Relaxed structures from a DFT study of these cases:
- C in place of one Si atom in the top plane of the Si-terminated ZrSi2(021) surface; axes c < a < b
- C in place of one Si atom 0.4 Å below the Si-terminated ZrSi2(021) surface; axes c < a < b
- C in place of one Si atom 5.3 Å below the Si-terminated ZrSi2(021) surface; axes c < a < b
- C in place of one Si atom 5.6 Å below the Si-terminated ZrSi2(021) surface; axes c < a < b

They can include metastable forms, forms that only their symmetry keeps from distorting, and reference structures, such as a clean host or a free molecule. Many lattices were held, and may come from another functional. Learned potentials proposed many of the starting structures, and made any amorphous part.

A slab (1 C, 31 Si and 16 Zr atoms), relaxed in rev-vdW-DF2 with the first 16 atoms held:
48
Lattice="8.4584 0 0 -1.6152 7.2137 0 0 0 25.7" pbc="T T F"
Si 7.926 1.775 5.5
Si 7.119 5.381 5.5
Si 4.59 1.028 5.852
Si 3.782 4.634 5.852
Zr 1.922 0.43 6.544
Zr 1.115 4.037 6.544
Zr 6.049 3.248 6.8
Zr 5.241 6.855 6.8
Si 3.381 2.651 7.493
Si 2.574 6.258 7.493
Si 0.045 1.904 7.844
Si -0.763 5.511 7.844
Si 6.331 1.417 8.789
Si 5.524 5.024 8.789
Si 2.995 0.67 9.141
Si 2.187 4.277 9.141
Zr 0.326 0.074 9.841
Zr -0.483 3.679 9.84
Zr 4.462 2.895 10.142
Zr 3.655 6.499 10.143
Si 1.798 2.299 10.79
Si 0.99 5.903 10.788
Si 6.9 1.548 11.139
Si 6.105 5.156 11.134
Si 4.767 1.069 12.139
Si 3.993 4.683 12.149
Si 1.395 0.315 12.447
Si 0.576 3.917 12.459
Zr 6.389 3.34 13.129
Zr 5.594 6.925 13.125
Zr 2.865 2.569 13.388
Zr 2.069 6.115 13.387
Si 0.203 1.942 14.109
Si -0.602 5.548 14.106
Si 5.442 1.222 14.487
Si 4.572 4.817 14.558
Si 3.21 0.723 15.212
Si 2.369 4.317 15.42
Si 7.405 3.558 15.86
Si 6.565 7.149 15.865
Zr 4.648 2.833 16.484
Zr 3.777 6.644 16.488
Zr 1.386 2.09 16.685
Zr 0.531 5.907 16.689
C 3.265 0.734 17.065
Si 7.116 1.593 17.349
Si 6.324 5.195 17.375
Si 2.612 4.372 17.756

A slab (1 C, 31 Si and 16 Zr atoms), relaxed in rev-vdW-DF2 with the first 16 atoms held:
48
Lattice="8.4584 0 0 -1.6152 7.2137 0 0 0 25.7" pbc="T T F"
Si 7.926 1.775 5.5
Si 7.119 5.381 5.5
Si 4.59 1.028 5.852
Si 3.782 4.634 5.852
Zr 1.922 0.43 6.544
Zr 1.115 4.037 6.544
Zr 6.049 3.248 6.8
Zr 5.241 6.855 6.8
Si 3.381 2.651 7.493
Si 2.574 6.258 7.493
Si 0.045 1.904 7.844
Si -0.763 5.511 7.844
Si 6.331 1.417 8.789
Si 5.524 5.024 8.789
Si 2.995 0.67 9.141
Si 2.187 4.277 9.141
Zr 0.324 0.072 9.842
Zr -0.484 3.681 9.848
Zr 4.46 2.89 10.143
Zr 3.648 6.504 10.144
Si 1.792 2.296 10.807
Si 0.988 5.901 10.806
Si 6.891 1.543 11.128
Si 6.08 5.157 11.129
Si 4.756 1.07 12.145
Si 3.933 4.666 12.122
Si 1.41 0.307 12.417
Si 0.588 3.934 12.445
Zr 6.375 3.327 13.096
Zr 5.569 6.937 13.113
Zr 2.86 2.529 13.433
Zr 2.067 6.15 13.41
Si 0.213 1.873 14.105
Si -0.631 5.601 14.137
Si 5.378 1.23 14.532
Si 4.518 4.816 14.472
Si 3.178 0.692 15.431
Si 2.347 4.324 15.43
Si 7.579 3.571 15.533
Si 6.596 7.211 15.762
Zr 4.863 3.077 16.496
Zr 3.844 6.537 16.451
Zr 1.329 2.18 16.654
Zr 0.39 5.724 16.705
C 6.834 4.029 17.133
Si 6.129 5.624 17.694
Si 3.494 0.809 17.76
Si 2.683 4.373 17.763

A slab (1 C, 31 Si and 16 Zr atoms), relaxed in rev-vdW-DF2 with the first 16 atoms held:
48
Lattice="8.4584 0 0 -1.6152 7.2137 0 0 0 25.7" pbc="T T F"
Si 7.926 1.775 5.5
Si 7.119 5.381 5.5
Si 4.59 1.028 5.852
Si 3.782 4.634 5.852
Zr 1.922 0.43 6.544
Zr 1.115 4.037 6.544
Zr 6.049 3.248 6.8
Zr 5.241 6.855 6.8
Si 3.381 2.651 7.493
Si 2.574 6.258 7.493
Si 0.045 1.904 7.844
Si -0.763 5.511 7.844
Si 6.331 1.417 8.789
Si 5.524 5.024 8.789
Si 2.995 0.67 9.141
Si 2.187 4.277 9.141
Zr 0.326 0.074 9.843
Zr -0.481 3.681 9.843
Zr 4.461 2.894 10.14
Zr 3.656 6.498 10.139
Si 1.795 2.3 10.801
Si 0.989 5.904 10.801
Si 6.895 1.545 11.136
Si 6.086 5.153 11.139
Si 4.754 1.063 12.134
Si 3.952 4.675 12.132
Si 1.404 0.312 12.436
Si 0.597 3.924 12.445
Zr 6.374 3.321 13.12
Zr 5.574 6.936 13.128
Zr 2.87 2.532 13.426
Zr 2.062 6.147 13.417
Si 0.176 1.938 14.095
Si -0.627 5.543 14.131
Si 5.339 1.195 14.499
Si 4.567 4.817 14.493
Si 3.124 0.698 15.389
Si 2.428 4.334 15.429
Si 7.46 3.59 15.753
Si 6.685 7.165 15.756
Zr 1.282 2.218 16.591
Zr 4.783 2.909 16.567
Zr 3.94 6.633 16.59
Zr 0.49 5.757 16.674
Si 6.35 5.215 17.308
C 5.106 1.145 17.816
Si 2.635 4.358 17.778
Si 3.323 0.802 17.885

A slab (1 C, 31 Si and 16 Zr atoms), relaxed in rev-vdW-DF2 with the first 16 atoms held:
48
Lattice="8.4584 0 0 -1.6152 7.2137 0 0 0 25.7" pbc="T T F"
Si 7.926 1.775 5.5
Si 7.119 5.381 5.5
Si 4.59 1.028 5.852
Si 3.782 4.634 5.852
Zr 1.922 0.43 6.544
Zr 1.115 4.037 6.544
Zr 6.049 3.248 6.8
Zr 5.241 6.855 6.8
Si 3.381 2.651 7.493
Si 2.574 6.258 7.493
Si 0.045 1.904 7.844
Si -0.763 5.511 7.844
Si 6.331 1.417 8.789
Si 5.524 5.024 8.789
Si 2.995 0.67 9.141
Si 2.187 4.277 9.141
Zr -0.471 3.675 9.823
Zr 0.344 0.073 9.895
Zr 4.448 2.889 10.146
Zr 3.662 6.5 10.131
Si 1.024 5.854 10.737
Si 1.769 2.144 10.912
Si 6.899 1.57 11.102
Si 6.101 5.136 11.115
Si 4.806 1.077 12.124
Si 3.959 4.703 12.136
C 1.339 0.808 12.444
Si 0.585 3.998 12.417
Zr 5.68 6.967 13.038
Zr 6.411 3.332 13.089
Zr 2.882 2.511 13.364
Zr 2.007 6.22 13.353
Si 0.328 1.831 13.895
Si -0.593 5.494 14.085
Si 5.462 1.216 14.467
Si 4.634 4.866 14.466
Si 2.439 4.376 15.321
Si 3.285 0.75 15.382
Si 8.276 0.006 15.729
Si 7.447 3.613 15.769
Zr 4.745 2.988 16.404
Zr 3.944 6.587 16.424
Zr 1.321 2.21 16.558
Zr 0.517 5.829 16.61
Si 7.185 1.624 17.248
Si 6.363 5.262 17.259
Si 3.464 0.812 17.708
Si 2.65 4.396 17.664

A slab (1 C, 31 Si and 16 Zr atoms), relaxed in rev-vdW-DF2 with the first 16 atoms held:
48
Lattice="8.4584 0 0 -1.6152 7.2137 0 0 0 25.7" pbc="T T F"
Si 7.926 1.775 5.5
Si 7.119 5.381 5.5
Si 4.59 1.028 5.852
Si 3.782 4.634 5.852
Zr 1.922 0.43 6.544
Zr 1.115 4.037 6.544
Zr 6.049 3.248 6.8
Zr 5.241 6.855 6.8
Si 3.381 2.651 7.493
Si 2.574 6.258 7.493
Si 0.045 1.904 7.844
Si -0.763 5.511 7.844
Si 6.331 1.417 8.789
Si 5.524 5.024 8.789
Si 2.995 0.67 9.141
Si 2.187 4.277 9.141
Zr -0.49 3.681 9.82
Zr 0.35 0.074 9.918
Zr 4.459 2.894 10.135
Zr 3.655 6.498 10.135
Si 1.8 2.334 10.744
Si 1.01 5.872 10.742
Si 6.886 1.566 11.118
Si 6.068 5.123 11.118
Si 4.766 1.07 12.12
Si 3.916 4.663 12.129
Si 0.565 3.911 12.439
C 1.128 0.245 12.797
Zr 5.602 6.936 13.048
Zr 6.381 3.325 13.096
Zr 2.83 2.468 13.363
Zr 1.985 6.191 13.361
Si 0.286 1.777 13.94
Si -0.604 5.723 13.944
Si 5.402 1.203 14.482
Si 4.57 4.824 14.469
Si 2.371 4.324 15.312
Si 3.22 0.718 15.389
Si 7.376 3.547 15.795
Si 6.565 7.153 15.823
Zr 4.67 2.956 16.41
Zr 3.868 6.543 16.431
Zr 1.251 2.166 16.587
Zr 0.441 5.786 16.588
Si 7.101 1.6 17.29
Si 6.306 5.179 17.293
Si 3.391 0.764 17.713
Si 2.576 4.364 17.657

A slab (1 C, 31 Si and 16 Zr atoms), relaxed in rev-vdW-DF2 with the first 16 atoms held:
48
Lattice="8.4584 0 0 -1.6152 7.2137 0 0 0 25.7" pbc="T T F"
Si 7.926 1.775 5.5
Si 7.119 5.381 5.5
Si 4.59 1.028 5.852
Si 3.782 4.634 5.852
Zr 1.922 0.43 6.544
Zr 1.115 4.037 6.544
Zr 6.049 3.248 6.8
Zr 5.241 6.855 6.8
Si 3.381 2.651 7.493
Si 2.574 6.258 7.493
Si 0.045 1.904 7.844
Si -0.763 5.511 7.844
Si 6.331 1.417 8.789
Si 5.524 5.024 8.789
Si 2.995 0.67 9.141
Si 2.187 4.277 9.141
Zr 0.305 0.083 9.825
Zr -0.474 3.667 9.838
Zr 4.474 2.831 10.198
Zr 3.639 6.562 10.196
Si 0.998 5.92 10.747
Si 1.811 2.288 10.75
Si 6.798 1.525 11.146
Si 6.133 5.16 11.099
Si 4.031 4.693 12.098
C 5.099 1.146 12.205
Si 1.457 0.328 12.389
Si 0.674 3.944 12.41
Zr 6.473 3.345 13.056
Zr 5.658 6.953 13.055
Zr 3.026 2.495 13.263
Zr 2.182 6.259 13.26
Si 0.297 1.965 14
Si -0.493 5.577 14.007
Si 5.4 1.217 14.253
Si 4.7 4.845 14.425
Si 2.498 4.352 15.24
Si 3.295 0.743 15.295
Si 7.519 3.589 15.731
Si 6.716 7.187 15.736
Zr 4.82 2.967 16.319
Zr 4.008 6.602 16.316
Zr 1.39 2.22 16.548
Zr 0.587 5.806 16.549
Si 7.231 1.622 17.223
Si 6.421 5.226 17.241
Si 3.558 0.803 17.616
Si 2.748 4.408 17.587
